Relaxed point defects in ThAl4C4 (I4/m)

Each is one defect in a periodic cell, named by the atoms that it adds and removes. Nearby atoms may have rearranged, and its site needn't be the most stable one. Unless it was free, the lattice is the bulk crystal's, which may come from another functional.

One Al vacancy (Al31C32Th8, net moment 0.6 μB), relaxed in r2SCAN:
71
Lattice="-8.2226 0 6.6652 0 8.2226 6.6652 -16.4452 16.4452 13.3303" pbc="T T T"
C -2.049 0.75 1.681
Al -2.954 1.493 3.346
C -2.019 3.355 3.3
Th -4.17 4.264 4.957
C -0.748 6.075 4.996
Al -5.498 1.078 5.055
C -7.319 2.339 6.666
C -5.961 4.911 6.666
C -3.311 6.315 6.666
Al -5.225 6.839 6.666
Al -7.019 5.583 8.248
Al -9.456 2.617 8.298
C -8.948 6.127 8.33
C -6.153 7.512 8.344
Al -5.628 9.4 8.36
C -7.506 10.348 8.393
Th -8.24 8.114 9.923
Al -9.703 5.241 9.984
C -11.608 6.199 10.004
Al -11.177 9.715 9.986
Al -6.704 11.198 10.035
C -10.242 11.578 10.031
C -4.886 10.236 10.083
Al -10.831 7.079 11.64
Al -13.851 9.4 11.637
C -14.376 7.512 11.653
C -10.272 8.973 11.65
Al -9.456 10.84 11.699
Th -12.326 12.339 11.701
Al -7.019 13.806 11.749
C -8.948 14.349 11.667
C -7.402 10.429 12.001
Th -16.44 8.228 13.331
Al -11.193 9.666 13.331
C -13.096 10.219 13.331
Al -14.97 11.166 13.331
C -10.294 11.596 13.331
C -14.431 13.063 13.331
Al -9.706 13.492 13.331
C -11.609 14.404 13.331
Al -13.517 14.933 13.331
Al -13.721 17.524 14.941
Al -17.649 10.848 15.007
Th -12.326 12.339 14.96
Al -15.294 13.756 15.01
C -17.193 14.298 15.001
Al -10.869 15.269 14.989
C -14.391 15.699 14.987
C -10.333 17.167 14.996
C -13.109 18.458 16.578
Al -14.927 19.421 16.627
C -14.428 13.087 16.698
Al -17.926 13.464 16.677
C -19.831 14.422 16.658
Al -13.517 14.985 16.662
Th -16.462 16.336 16.739
Al -19.091 15.269 18.338
C -22.613 15.699 18.34
C -18.555 17.167 18.33
C -15.729 18.571 18.269
Al -17.649 19.071 18.32
Al -15.294 21.979 18.317
Al -19.405 17.879 19.996
C -18.604 19.78 19.996
Al -17.998 21.684 19.996
Th -16.522 24.463 19.996
C -23.847 18.651 21.326
Th -20.615 20.709 21.705
Al -19.054 23.524 21.687
C -22.651 21.309 23.294
Al -21.739 23.208 23.33
